Relaxed structures from a DFT study of interstitial S inside the layer in free-standing monolayer WS2 (2H) under 2% biaxial compression

They can include metastable forms and reference structures, such as a clean host or a free molecule. Learned potentials proposed many of the starting structures, and made any amorphous part.

A slab (S73W36, charge +2), relaxed in r2SCAN+rVV10:
109
Lattice="18.6395 0 0 -9.3197 16.1423 0 0 0 19" pbc="T T F"
S 0.117 1.86 7.837
S 15.416 1.86 7.838
S -1.553 4.683 7.826
S -7.594 15.145 7.827
S 4.488 15.145 7.827
S 7.767 15.11 7.838
S 3.157 1.788 7.924
S 6.231 1.792 7.944
S 9.303 1.792 7.944
S 12.376 1.788 7.925
S 1.575 4.529 7.924
S 4.675 4.492 7.941
S 7.767 4.487 7.945
S 10.859 4.492 7.941
S 13.959 4.529 7.925
S -3.122 7.236 7.942
S 0.016 7.236 7.942
S 3.115 7.189 7.944
S 6.217 7.172 7.945
S 9.317 7.172 7.945
S 12.418 7.189 7.944
S 4.651 9.849 7.944
S 7.767 9.847 7.941
S 10.883 9.849 7.944
S -6.167 12.51 7.942
S 3.061 12.51 7.942
S 6.184 12.513 7.925
S 9.349 12.513 7.925
S -4.598 15.227 7.942
S 1.492 15.227 7.942
S -4.651 9.869 7.951
S -1.553 9.881 7.955
S 1.545 9.869 7.951
S -3.091 12.546 7.955
S -0.014 12.546 7.955
S -1.553 15.235 7.951
S 17.087 0.896 9.209
W 6.236 0.001 9.539
W 9.298 0.001 9.539
W 1.612 2.723 9.495
W 4.681 2.693 9.523
W 7.767 2.697 9.535
W 10.853 2.693 9.524
W 13.921 2.724 9.495
W -1.553 3.043 9.469
W -3.11 5.442 9.513
W 0.004 5.442 9.513
W 3.12 5.396 9.523
W 6.22 5.383 9.533
W 9.314 5.383 9.533
W 12.414 5.396 9.524
W -1.553 8.097 9.539
W 1.566 8.089 9.539
W 4.666 8.067 9.535
W 7.767 8.064 9.533
W 10.867 8.067 9.535
W 13.967 8.089 9.539
W 3.097 10.741 9.539
W 6.206 10.742 9.524
W 9.328 10.742 9.524
W 12.436 10.741 9.539
W -3.103 10.763 9.548
W -0.003 10.763 9.548
W -7.715 13.417 9.513
W -4.637 13.438 9.539
W -1.553 13.448 9.548
W 1.531 13.438 9.539
W 4.609 13.417 9.513
W 7.767 13.384 9.495
W -9.013 15.965 9.469
W 5.908 15.965 9.469
W -6.157 16.114 9.513
W 3.052 16.114 9.513
S 0.046 1.82 11.035
S 15.488 1.819 11.035
S 7.767 15.192 11.035
S 3.124 1.795 11.094
S 6.22 1.8 11.123
S 9.314 1.8 11.123
S 12.409 1.795 11.094
S 1.564 4.497 11.094
S 4.666 4.486 11.113
S 7.767 4.488 11.123
S 10.868 4.486 11.113
S 13.969 4.497 11.094
S -3.119 7.208 11.122
S 0.014 7.208 11.122
S 3.117 7.176 11.123
S 6.218 7.171 11.123
S 9.316 7.171 11.123
S 12.417 7.176 11.123
S -4.658 9.865 11.135
S -1.553 9.871 11.138
S 1.553 9.865 11.135
S 4.663 9.855 11.123
S 7.767 9.858 11.113
S 10.87 9.855 11.123
S -6.19 12.526 11.122
S 3.084 12.526 11.122
S 6.207 12.538 11.094
S 9.327 12.538 11.094
S -3.1 12.551 11.138
S -0.006 12.551 11.138
S -4.623 15.239 11.122
S -1.553 15.244 11.135
S 1.517 15.239 11.122
S -1.553 4.613 11.173
S -7.654 15.18 11.173
S 4.548 15.18 11.174

A slab (S73W36, charge +2, net moment 2 μB), relaxed in r2SCAN+rVV10:
109
Lattice="18.6395 0 0 -9.3197 16.1423 0 0 0 19" pbc="T T F"
S 0.283 1.956 7.738
S 15.252 1.956 7.739
S 7.767 14.92 7.739
S -1.552 4.735 7.819
S -7.548 15.119 7.819
S 4.443 15.119 7.819
S 3.218 1.797 7.978
S 12.316 1.797 7.978
S 1.613 4.578 7.978
S 13.922 4.578 7.978
S -3.13 7.263 8.021
S 0.026 7.263 8.022
S -6.148 12.489 8.021
S 3.043 12.489 8.022
S 6.162 12.457 7.978
S 9.373 12.457 7.978
S -4.57 15.222 8.021
S 1.465 15.222 8.021
S 6.247 1.797 8.058
S 9.288 1.797 8.058
S 4.697 4.505 8.058
S 7.767 4.489 8.083
S 10.837 4.505 8.058
S 3.128 7.2 8.058
S 6.219 7.171 8.083
S 9.316 7.171 8.083
S 12.407 7.2 8.058
S 4.648 9.834 8.058
S 7.767 9.822 8.058
S 10.887 9.834 8.058
S -4.647 9.871 8.059
S -1.552 9.889 8.056
S 1.543 9.871 8.059
S -3.085 12.543 8.056
S -0.02 12.543 8.056
S -1.552 15.232 8.059
S 17.087 0.897 8.719
W -1.552 3.01 9.364
W -9.042 15.982 9.364
W 5.937 15.982 9.364
W 1.64 2.739 9.506
W 13.895 2.739 9.506
W -3.103 5.436 9.548
W -0.002 5.436 9.548
W -7.716 13.427 9.548
W 4.611 13.427 9.548
W 7.767 13.353 9.506
W -6.166 16.112 9.548
W 3.061 16.112 9.548
W 6.238 0.001 9.644
W 9.297 0.001 9.644
W 4.687 2.693 9.626
W 10.848 2.693 9.626
W 3.123 5.401 9.626
W 12.412 5.401 9.626
W -4.672 8.091 9.644
W -1.552 8.094 9.625
W 1.567 8.091 9.644
W -6.201 10.74 9.644
W 3.096 10.74 9.644
W 6.204 10.737 9.626
W 9.331 10.737 9.626
W -4.639 13.44 9.625
W 1.535 13.44 9.625
W 7.767 2.692 9.664
W 6.223 5.385 9.67
W 9.312 5.385 9.67
W 4.663 8.07 9.664
W 7.767 8.061 9.67
W 10.872 8.07 9.664
W -3.1 10.764 9.655
W -0.005 10.764 9.655
W -1.552 13.445 9.655
S -0.007 1.789 10.916
S 15.542 1.788 10.915
S 7.767 15.255 10.915
S 3.088 1.78 11.145
S 12.447 1.78 11.145
S 1.533 4.474 11.145
S 14.002 4.474 11.145
S 6.212 12.578 11.145
S 9.323 12.578 11.145
S 6.207 1.791 11.24
S 9.328 1.791 11.24
S -1.552 4.518 11.152
S 4.651 4.478 11.23
S 10.884 4.478 11.23
S -3.108 7.172 11.197
S 0.003 7.172 11.197
S 3.102 7.169 11.24
S 12.432 7.169 11.24
S -4.654 9.867 11.244
S -1.552 9.859 11.24
S 1.55 9.867 11.244
S 4.663 9.871 11.24
S 7.767 9.876 11.23
S 10.872 9.871 11.24
S -6.215 12.554 11.197
S -3.111 12.558 11.24
S 0.006 12.558 11.24
S 3.111 12.554 11.197
S -7.736 15.228 11.152
S -4.66 15.248 11.197
S -1.552 15.24 11.244
S 1.555 15.248 11.197
S 4.631 15.228 11.152
S 7.767 4.48 11.262
S 6.211 7.176 11.262
S 9.324 7.176 11.262

A slab (S73W36), relaxed in r2SCAN+rVV10:
109
Lattice="18.6395 0 0 -9.3197 16.1423 0 0 0 19" pbc="T T F"
S 0.904 2.319 7.274
S -0.704 1.393 7.949
S -1.595 4.506 8.314
S -7.772 15.206 8.313
S 3.327 1.809 8.351
S 15.311 1.761 8.385
S 1.672 4.674 8.351
S -3.14 7.191 8.425
S 0.002 7.228 8.409
S -6.219 12.525 8.425
S 7.623 15.077 8.384
S -4.617 15.227 8.409
S 6.278 1.805 8.492
S 9.308 1.792 8.543
S 12.342 1.774 8.513
S 4.724 4.526 8.493
S 10.836 4.476 8.537
S 13.908 4.476 8.455
S 3.145 7.232 8.492
S 9.297 7.166 8.546
S 12.388 7.166 8.494
S 7.737 9.843 8.537
S 10.843 9.842 8.493
S -4.679 9.858 8.462
S -1.561 9.88 8.46
S 1.552 9.882 8.498
S 4.648 9.862 8.542
S -3.101 12.547 8.46
S 3.072 12.537 8.528
S 6.15 12.499 8.512
S 9.273 12.504 8.454
S -0.009 12.555 8.504
S -1.543 15.243 8.499
S 1.516 15.232 8.528
S 4.569 15.198 8.487
S 7.775 4.492 8.554
S 6.221 7.184 8.553
W 1.645 2.748 9.734
W 16.982 2.667 9.827
W 9.243 16.071 9.826
W 3.09 0.01 9.904
W -0.004 5.368 9.904
W 4.704 2.699 10.048
W 3.132 5.422 10.048
W 15.521 5.37 9.974
W -1.57 8.064 10.013
W 13.966 8.065 10.046
W -3.124 10.756 10.046
W 12.41 10.76 10.046
W -4.678 13.449 10.013
W 10.854 13.454 9.974
W 6.163 16.118 9.997
W 7.768 2.69 10.129
W 10.849 2.686 10.13
W 13.92 2.681 10.056
W 6.22 5.39 10.132
W 9.315 5.382 10.141
W 12.411 5.379 10.085
W 1.543 8.072 10.055
W 4.656 8.08 10.129
W 7.761 8.073 10.14
W 10.864 8.07 10.102
W -0.022 10.753 10.075
W 3.084 10.754 10.118
W 6.193 10.75 10.129
W 9.307 10.756 10.085
W -1.575 13.444 10.076
W 1.525 13.44 10.113
W 4.625 13.432 10.104
W 7.725 13.412 10.055
W -3.115 16.14 10.055
W -0.022 16.134 10.118
W 3.068 16.129 10.105
S 0.026 1.813 11.238
S 3.027 1.803 11.477
S -1.538 4.42 11.478
S 1.517 4.418 11.477
S -7.819 15.297 11.478
S 15.561 1.795 11.551
S 14.012 4.487 11.622
S -3.101 7.139 11.593
S -0.028 7.102 11.568
S -1.584 9.832 11.631
S -4.674 9.862 11.631
S -6.246 12.585 11.593
S -3.155 12.552 11.631
S 9.334 12.589 11.622
S -4.741 15.264 11.568
S 7.777 15.276 11.551
S 6.183 1.771 11.672
S 9.304 1.779 11.719
S 12.424 1.786 11.691
S 4.628 4.471 11.669
S 7.76 4.481 11.726
S 10.887 4.488 11.709
S 3.068 7.166 11.671
S 6.203 7.178 11.726
S 9.33 7.185 11.717
S 12.441 7.177 11.665
S 1.511 9.838 11.671
S 4.636 9.866 11.718
S 7.772 9.882 11.708
S 10.879 9.883 11.665
S -0.043 12.535 11.676
S 3.078 12.548 11.703
S 6.201 12.564 11.69
S -1.602 15.229 11.672
S 1.529 15.231 11.703
S 4.665 15.253 11.655

A slab (S73W36), relaxed in r2SCAN+rVV10:
109
Lattice="18.6395 0 0 -9.3197 16.1423 0 0 0 19" pbc="T T F"
S 0.409 2.03 7.678
S 15.126 2.029 7.678
S -1.552 4.761 7.74
S 7.769 14.774 7.678
S -7.525 15.107 7.74
S 4.421 15.107 7.739
S 3.274 1.821 7.964
S 12.262 1.821 7.964
S 1.662 4.613 7.964
S 13.874 4.613 7.964
S -3.137 7.275 8.009
S 0.033 7.275 8.009
S 6.156 12.397 7.964
S 9.38 12.397 7.964
S -6.14 12.477 8.009
S 3.037 12.477 8.009
S -4.555 15.223 8.009
S 1.452 15.223 8.009
S 6.264 1.808 8.091
S 9.272 1.808 8.091
S 4.717 4.516 8.105
S 7.768 4.499 8.147
S 10.819 4.516 8.105
S 3.146 7.21 8.091
S 6.228 7.166 8.147
S 9.308 7.166 8.147
S 12.39 7.21 8.091
S 4.649 9.814 8.091
S 7.768 9.801 8.105
S 10.887 9.814 8.091
S -4.653 9.868 8.07
S -1.552 9.895 8.055
S 1.549 9.868 8.07
S -3.079 12.54 8.055
S -0.024 12.54 8.055
S -1.552 15.239 8.07
S 17.088 0.897 8.188
W -1.552 2.957 9.182
W -9.087 16.009 9.182
W 5.983 16.008 9.182
W 1.68 2.762 9.469
W 13.856 2.762 9.469
W -3.1 5.424 9.501
W -0.004 5.424 9.501
W 7.768 13.307 9.469
W -7.725 13.435 9.501
W 4.621 13.435 9.501
W -6.177 16.116 9.501
W 3.074 16.116 9.501
W -1.552 8.092 9.613
W -4.64 13.441 9.612
W 1.537 13.441 9.612
W 4.699 2.691 9.655
W 7.768 2.693 9.713
W 10.837 2.691 9.656
W 3.128 5.413 9.655
W 6.222 5.384 9.733
W 9.314 5.385 9.734
W 12.408 5.413 9.656
W -4.666 8.088 9.655
W 1.563 8.088 9.655
W 4.663 8.07 9.713
W 7.768 8.063 9.733
W 10.872 8.07 9.713
W -6.201 10.746 9.655
W 3.097 10.746 9.655
W 6.196 10.728 9.655
W 9.34 10.728 9.655
W -3.101 10.764 9.656
W -0.003 10.764 9.656
W -1.552 13.447 9.656
W -3.086 16.14 9.655
W -0.017 16.14 9.655
S -0.047 1.766 10.749
S 15.583 1.765 10.749
S 7.768 15.301 10.749
S -1.552 4.434 11.04
S -7.808 15.27 11.04
S 4.705 15.27 11.04
S 3.068 1.761 11.131
S 12.469 1.761 11.131
S 1.506 4.465 11.13
S 14.029 4.465 11.131
S 6.207 12.606 11.13
S 9.329 12.606 11.13
S -3.09 7.138 11.176
S -0.014 7.138 11.176
S -1.552 9.852 11.235
S -6.236 12.587 11.176
S -3.116 12.562 11.235
S 0.013 12.561 11.235
S 3.132 12.587 11.176
S -4.698 15.25 11.176
S 1.594 15.25 11.176
S 6.203 1.772 11.272
S 9.333 1.772 11.272
S 4.634 4.468 11.272
S 7.768 4.473 11.322
S 10.902 4.468 11.272
S 3.084 7.174 11.272
S 6.206 7.179 11.322
S 9.33 7.179 11.322
S 12.452 7.175 11.272
S -4.648 9.871 11.25
S 1.545 9.87 11.25
S 4.649 9.886 11.272
S 7.768 9.896 11.272
S 10.887 9.886 11.272
S -1.552 15.234 11.25

A slab (S73W36, charge +1, net moment 1 μB), relaxed in r2SCAN+rVV10:
109
Lattice="18.6395 0 0 -9.3197 16.1423 0 0 0 19" pbc="T T F"
S 0.28 1.954 7.741
S 15.254 1.955 7.741
S 7.768 14.923 7.741
S -1.553 4.734 7.822
S -7.548 15.12 7.822
S 4.443 15.12 7.821
S 3.219 1.8 7.978
S 12.315 1.8 7.978
S 1.615 4.577 7.978
S 13.919 4.577 7.978
S -3.129 7.261 8.02
S 0.024 7.261 8.02
S -6.148 12.491 8.02
S 3.043 12.491 8.02
S 6.164 12.455 7.978
S 9.371 12.455 7.978
S -4.572 15.222 8.02
S 1.467 15.222 8.02
S 6.249 1.797 8.057
S 9.285 1.797 8.057
S 4.696 4.504 8.057
S 7.767 4.492 8.083
S 10.838 4.504 8.058
S 3.128 7.203 8.057
S 6.221 7.17 8.083
S 9.313 7.17 8.083
S 12.406 7.203 8.058
S 4.646 9.833 8.057
S 7.767 9.824 8.058
S 10.888 9.833 8.058
S -4.649 9.87 8.058
S -1.553 9.89 8.055
S 1.544 9.87 8.058
S -3.084 12.542 8.056
S -0.022 12.542 8.055
S -1.553 15.234 8.058
S 17.088 0.896 8.723
W -1.553 3.008 9.367
W -9.043 15.983 9.367
W 5.938 15.983 9.366
W 1.637 2.738 9.505
W 13.897 2.738 9.506
W -3.106 5.435 9.547
W 0 5.435 9.547
W -7.718 13.425 9.547
W 4.613 13.425 9.547
W 7.767 13.356 9.505
W -6.165 16.115 9.547
W 3.06 16.115 9.547
W 6.235 0 9.642
W 9.299 0 9.642
W 4.689 2.693 9.625
W 10.845 2.693 9.625
W 3.124 5.404 9.624
W 12.411 5.404 9.625
W -4.67 8.089 9.642
W -1.553 8.095 9.623
W 1.564 8.089 9.642
W -6.202 10.743 9.642
W 3.096 10.743 9.642
W 6.202 10.736 9.625
W 9.332 10.736 9.625
W -4.638 13.44 9.624
W 1.533 13.44 9.623
W 7.767 2.695 9.663
W 6.22 5.384 9.669
W 9.314 5.384 9.669
W 4.665 8.069 9.663
W 7.767 8.064 9.669
W 10.869 8.069 9.663
W -3.102 10.763 9.653
W -0.003 10.763 9.652
W -1.553 13.448 9.653
S -0.008 1.789 10.917
S 15.542 1.788 10.917
S 7.767 15.255 10.917
S 3.089 1.783 11.143
S 12.445 1.782 11.143
S -1.553 4.52 11.15
S 1.535 4.474 11.143
S 13.999 4.474 11.143
S 6.213 12.576 11.143
S 9.321 12.576 11.143
S 4.629 15.227 11.149
S 6.209 1.79 11.237
S 9.325 1.79 11.237
S 4.649 4.477 11.228
S 10.885 4.477 11.228
S -3.106 7.171 11.195
S 0.001 7.171 11.194
S 3.102 7.172 11.237
S 12.432 7.172 11.237
S -4.656 9.866 11.241
S -1.552 9.86 11.237
S 1.551 9.866 11.24
S 4.66 9.87 11.237
S 7.767 9.878 11.228
S 10.874 9.87 11.237
S -6.215 12.556 11.195
S -3.109 12.557 11.237
S 0.004 12.557 11.236
S 3.11 12.556 11.194
S -7.734 15.227 11.15
S -4.662 15.247 11.195
S -1.553 15.242 11.24
S 1.557 15.247 11.194
S 7.767 4.483 11.259
S 6.213 7.175 11.259
S 9.322 7.175 11.26

A slab (S73W36, charge +2), relaxed in HSE06:
109
Lattice="18.5744 0 0 -9.2872 16.0859 0 0 0 19" pbc="T T F"
S -1.548 4.653 7.834
S -7.579 15.1 7.833
S 4.484 15.1 7.834
S 0.085 1.836 7.903
S 3.135 1.784 7.921
S 6.206 1.789 7.922
S 9.273 1.789 7.922
S 12.344 1.784 7.921
S 15.394 1.836 7.904
S 1.565 4.504 7.921
S 4.655 4.475 7.924
S 7.74 4.472 7.922
S 10.824 4.475 7.924
S 13.914 4.504 7.921
S 6.195 7.147 7.922
S 9.284 7.147 7.922
S -3.111 7.205 7.921
S 0.015 7.205 7.921
S 3.105 7.161 7.922
S 12.375 7.161 7.922
S -4.637 9.834 7.922
S -1.548 9.845 7.923
S 1.541 9.834 7.922
S 4.638 9.817 7.922
S 7.74 9.817 7.924
S 10.841 9.817 7.922
S -6.15 12.47 7.921
S -3.083 12.504 7.923
S -0.012 12.504 7.923
S 3.055 12.47 7.921
S 6.17 12.479 7.921
S 9.31 12.478 7.921
S 7.739 15.094 7.903
S -4.587 15.177 7.921
S -1.548 15.184 7.922
S 1.492 15.177 7.921
S 17.027 0.893 9.416
W 6.216 0.001 9.509
W 9.264 0.001 9.509
W 1.61 2.716 9.498
W 4.665 2.683 9.504
W 7.74 2.688 9.507
W 10.814 2.683 9.505
W 13.869 2.717 9.498
W -1.548 3.037 9.492
W -3.101 5.429 9.503
W 0.006 5.429 9.503
W 3.109 5.379 9.504
W 6.198 5.365 9.506
W 9.282 5.365 9.506
W 12.371 5.379 9.505
W 4.65 8.039 9.507
W 7.74 8.036 9.506
W 10.83 8.039 9.507
W -4.656 8.063 9.509
W -1.548 8.071 9.509
W 1.561 8.063 9.509
W -6.18 10.703 9.509
W -3.092 10.726 9.511
W -0.003 10.726 9.511
W 3.085 10.703 9.509
W 6.183 10.704 9.504
W 9.296 10.704 9.504
W 7.74 13.333 9.498
W -7.683 13.366 9.503
W -4.618 13.39 9.509
W -1.548 13.401 9.511
W 1.523 13.39 9.509
W 4.588 13.366 9.503
W -8.979 15.908 9.492
W 5.884 15.908 9.492
W -6.13 16.057 9.503
W 3.035 16.057 9.503
S 0.067 1.825 11.062
S 3.128 1.787 11.082
S 6.203 1.792 11.092
S 9.276 1.792 11.092
S 12.352 1.787 11.082
S 15.413 1.825 11.062
S 1.564 4.495 11.082
S 4.653 4.474 11.086
S 7.74 4.473 11.091
S 10.826 4.474 11.086
S 13.915 4.496 11.082
S 6.196 7.147 11.091
S 9.284 7.147 11.091
S -3.11 7.198 11.094
S 0.015 7.198 11.094
S 3.106 7.157 11.092
S 12.374 7.157 11.092
S -4.639 9.833 11.098
S -1.548 9.842 11.098
S 1.544 9.833 11.098
S 4.642 9.818 11.092
S 7.74 9.819 11.086
S 10.837 9.818 11.092
S -6.156 12.474 11.093
S -3.085 12.505 11.098
S -0.01 12.505 11.098
S 3.061 12.474 11.094
S 6.176 12.484 11.082
S 9.303 12.484 11.082
S 7.74 15.116 11.062
S -4.594 15.181 11.093
S -1.548 15.187 11.098
S 1.498 15.181 11.094
S -1.548 4.634 11.167
S -7.595 15.109 11.166
S 4.5 15.109 11.167

A slab (S73W36, charge +1, net moment 1 μB), relaxed in HSE06:
109
Lattice="18.5744 0 0 -9.2872 16.0859 0 0 0 19" pbc="T T F"
S 0.275 1.946 7.75
S 15.204 1.946 7.749
S -1.548 4.73 7.82
S 7.74 14.875 7.75
S -7.513 15.061 7.82
S 4.417 15.062 7.82
S 3.208 1.795 7.977
S 12.271 1.795 7.977
S 1.611 4.562 7.977
S 13.868 4.562 7.976
S -3.119 7.24 8.019
S 0.024 7.24 8.019
S -6.124 12.445 8.019
S 3.029 12.445 8.019
S 6.142 12.41 7.977
S 9.337 12.41 7.977
S -4.553 15.167 8.019
S 1.458 15.167 8.019
S 6.227 1.791 8.057
S 9.252 1.79 8.057
S 4.679 4.489 8.058
S 7.74 4.477 8.083
S 10.8 4.489 8.058
S 6.199 7.145 8.083
S 9.28 7.145 8.083
S 3.117 7.178 8.058
S 12.363 7.178 8.057
S -4.633 9.836 8.058
S 1.538 9.836 8.058
S 4.629 9.798 8.058
S 7.74 9.789 8.058
S 10.85 9.798 8.057
S -1.547 9.857 8.055
S -3.072 12.498 8.055
S -0.023 12.498 8.056
S -1.548 15.18 8.058
S 17.027 0.894 8.729
W -1.548 2.998 9.353
W -9.012 15.927 9.353
W 5.917 15.928 9.353
W 1.632 2.73 9.5
W 13.847 2.73 9.5
W -3.097 5.42 9.54
W 0.002 5.42 9.54
W 7.74 13.308 9.5
W -7.689 13.374 9.54
W 4.594 13.375 9.541
W -6.14 16.058 9.54
W 3.045 16.058 9.54
W 6.213 -0.001 9.638
W 9.266 -0.001 9.638
W 4.672 2.683 9.62
W 10.807 2.683 9.62
W 3.112 5.386 9.62
W 12.367 5.386 9.619
W -4.654 8.062 9.637
W -1.548 8.068 9.618
W 1.558 8.062 9.638
W -6.18 10.706 9.638
W -3.092 10.726 9.648
W -0.004 10.726 9.649
W 3.085 10.706 9.638
W 6.179 10.698 9.62
W 9.3 10.698 9.62
W -4.621 13.392 9.619
W -1.548 13.4 9.649
W 1.526 13.392 9.619
W 7.74 2.686 9.659
W 6.198 5.366 9.665
W 9.281 5.366 9.665
W 4.648 8.041 9.659
W 7.74 8.036 9.665
W 10.831 8.041 9.659
S -0.013 1.78 10.896
S 15.492 1.78 10.896
S 7.74 15.208 10.896
S 3.078 1.775 11.133
S 12.401 1.776 11.133
S -1.548 4.506 11.132
S 1.528 4.458 11.133
S 13.95 4.458 11.133
S 6.191 12.533 11.133
S 9.289 12.533 11.133
S -7.707 15.173 11.133
S 4.611 15.174 11.133
S 6.187 1.784 11.228
S 9.292 1.784 11.228
S 4.632 4.461 11.218
S 10.848 4.461 11.218
S -3.095 7.147 11.185
S 0 7.146 11.185
S 3.091 7.147 11.228
S 12.388 7.147 11.228
S -4.64 9.832 11.231
S -1.548 9.826 11.228
S 1.545 9.832 11.232
S 4.644 9.836 11.228
S 7.74 9.844 11.219
S 10.836 9.836 11.228
S -6.193 12.512 11.185
S -3.099 12.513 11.228
S 0.004 12.513 11.228
S 3.098 12.513 11.186
S -4.646 15.193 11.185
S -1.548 15.189 11.232
S 1.55 15.194 11.186
S 7.74 4.467 11.25
S 6.191 7.15 11.251
S 9.289 7.15 11.25

A slab (S73W36), relaxed in HSE06:
109
Lattice="18.5744 0 0 -9.2872 16.0859 0 0 0 19" pbc="T T F"
S 0.406 2.022 7.679
S 15.073 2.021 7.679
S -1.548 4.76 7.735
S 7.74 14.724 7.679
S -7.487 15.047 7.735
S 4.392 15.046 7.736
S 3.265 1.818 7.964
S 12.214 1.817 7.964
S 1.659 4.599 7.964
S 13.82 4.599 7.964
S -3.128 7.255 8.011
S 0.034 7.255 8.012
S 6.134 12.35 7.964
S -6.117 12.43 8.011
S 3.022 12.43 8.012
S 9.346 12.35 7.964
S -4.535 15.168 8.011
S 1.441 15.168 8.012
S 6.243 1.803 8.097
S 9.236 1.802 8.097
S 4.701 4.501 8.111
S 10.778 4.501 8.111
S 3.135 7.186 8.097
S 12.344 7.186 8.097
S -4.638 9.833 8.076
S 1.543 9.833 8.076
S 4.632 9.778 8.097
S 7.74 9.764 8.111
S 10.848 9.778 8.097
S -1.547 9.862 8.061
S -3.068 12.495 8.061
S -0.027 12.495 8.061
S -1.547 15.186 8.076
S 17.027 0.893 8.182
S 7.74 4.484 8.156
S 6.206 7.141 8.156
S 9.273 7.141 8.156
W -1.548 2.948 9.161
W -9.056 15.953 9.162
W 5.961 15.953 9.162
W 1.674 2.753 9.462
W 13.805 2.753 9.462
W -3.092 5.407 9.494
W -0.003 5.407 9.494
W 7.74 13.26 9.462
W -7.698 13.386 9.494
W 4.603 13.386 9.495
W -6.154 16.06 9.494
W 3.059 16.06 9.494
W -1.547 8.064 9.611
W -4.625 13.394 9.611
W 1.53 13.394 9.612
W 4.682 2.681 9.655
W 7.74 2.683 9.716
W 10.797 2.681 9.655
W 3.115 5.395 9.655
W 6.199 5.366 9.738
W 9.281 5.366 9.737
W 12.364 5.395 9.655
W 4.646 8.042 9.717
W 7.74 8.035 9.738
W 10.833 8.042 9.716
W -4.651 8.06 9.656
W 1.556 8.06 9.656
W -6.18 10.708 9.656
W -3.091 10.726 9.658
W -0.004 10.726 9.658
W 3.085 10.708 9.656
W 6.173 10.691 9.655
W 9.306 10.691 9.655
W -1.547 13.4 9.658
W -3.076 16.084 9.656
W -0.019 16.084 9.656
S -0.054 1.756 10.723
S 15.533 1.756 10.723
S 7.74 15.255 10.723
S -1.548 4.413 11.02
S -7.787 15.22 11.02
S 4.692 15.22 11.02
S 3.053 1.753 11.12
S 12.427 1.753 11.12
S 1.497 4.447 11.12
S 13.982 4.447 11.12
S 6.184 12.566 11.121
S 9.295 12.566 11.12
S -3.079 7.11 11.169
S -0.016 7.11 11.17
S -4.634 9.836 11.247
S -1.548 9.816 11.231
S 1.539 9.836 11.247
S -6.217 12.545 11.169
S -3.107 12.518 11.231
S 0.012 12.518 11.231
S 3.122 12.545 11.17
S -4.685 15.197 11.169
S -1.548 15.181 11.247
S 1.59 15.197 11.17
S 6.179 1.765 11.268
S 9.301 1.765 11.268
S 4.614 4.451 11.268
S 7.74 4.457 11.321
S 10.865 4.451 11.268
S 3.071 7.149 11.269
S 12.409 7.149 11.268
S 6.183 7.155 11.321
S 9.297 7.155 11.321
S 4.632 9.853 11.269
S 7.74 9.865 11.268
S 10.848 9.853 11.268

A slab (S73W36, charge -1, net moment 3 μB), relaxed in r2SCAN+rVV10:
109
Lattice="18.6395 0 0 -9.3197 16.1423 0 0 0 19" pbc="T T F"
S 15.333 2.299 7.483
S 8.105 14.816 7.48
S 0.176 1.896 7.642
S -1.541 4.712 7.743
S -7.563 15.14 7.742
S 3.205 1.8 7.842
S 1.608 4.565 7.843
S 4.703 4.508 7.947
S 13.904 4.56 7.93
S -3.131 7.252 7.93
S 0.02 7.267 7.916
S 9.348 12.448 7.929
S -6.158 12.493 7.929
S -4.57 15.216 7.915
S 12.365 1.727 8.029
S 6.263 1.794 7.964
S 9.324 1.783 8.026
S 7.782 4.487 8.008
S 10.855 4.477 8.018
S 3.133 7.217 7.965
S 6.225 7.185 8.009
S 9.315 7.171 8.023
S 12.405 7.194 7.993
S 10.88 9.835 7.993
S -4.653 9.868 7.981
S -1.546 9.899 7.978
S 1.558 9.897 8
S 4.653 9.872 8.026
S 7.752 9.851 8.018
S -3.072 12.543 7.978
S 6.125 12.534 8.028
S 0.012 12.561 8.029
S -1.523 15.232 8
S 3.088 12.557 8.074
S 1.547 15.227 8.074
S 4.635 15.23 8.136
S 16.694 0.671 8.443
W -1.595 2.888 9.202
W -9.17 16.008 9.199
W 1.598 2.716 9.349
W 0.011 5.423 9.425
W -6.171 16.13 9.423
W 4.674 2.69 9.505
W 13.96 2.725 9.474
W -3.099 5.426 9.456
W 3.114 5.392 9.505
W -1.554 8.089 9.53
W 1.558 8.083 9.55
W -7.723 13.434 9.455
W -4.645 13.441 9.529
W 7.788 13.416 9.472
W -3.094 16.139 9.549
W 7.767 2.692 9.591
W 10.863 2.688 9.612
W 6.217 5.382 9.577
W 9.317 5.38 9.607
W 12.413 5.412 9.578
W -4.664 8.085 9.565
W 4.662 8.069 9.591
W 7.766 8.068 9.607
W 10.874 8.071 9.599
W -6.203 10.75 9.564
W 3.089 10.74 9.621
W 9.341 10.732 9.578
W -3.104 10.762 9.572
W -0.008 10.758 9.595
W 6.207 10.753 9.612
W -1.56 13.446 9.595
W -0.027 16.137 9.621
W 1.524 13.434 9.657
W 4.604 13.429 9.701
W 3.059 16.104 9.701
W 5.904 15.964 9.949
S -0.062 1.756 10.755
S 3.052 1.789 11.008
S 15.591 1.918 11
S 1.523 4.438 11.008
S -1.527 4.473 10.982
S 7.904 15.232 10.998
S -7.764 15.273 10.979
S 6.178 1.792 11.136
S 4.63 4.466 11.113
S 14.016 4.494 11.08
S -0.005 7.141 11.087
S 3.089 7.144 11.136
S -3.092 7.155 11.108
S -6.222 12.577 11.107
S 9.348 12.58 11.079
S -4.691 15.257 11.086
S 9.302 1.801 11.197
S 12.461 1.841 11.176
S 7.751 4.482 11.18
S 10.883 4.492 11.185
S 6.205 7.161 11.18
S 9.322 7.175 11.192
S 12.442 7.183 11.174
S -1.567 9.841 11.157
S 1.528 9.827 11.181
S 4.658 9.845 11.197
S -4.656 9.866 11.158
S 7.779 9.868 11.185
S 10.889 9.872 11.174
S -0.044 12.529 11.208
S 3.053 12.484 11.246
S -3.133 12.555 11.156
S 6.273 12.56 11.176
S -1.599 15.242 11.18
S 1.465 15.233 11.246
S 4.407 15.098 11.52
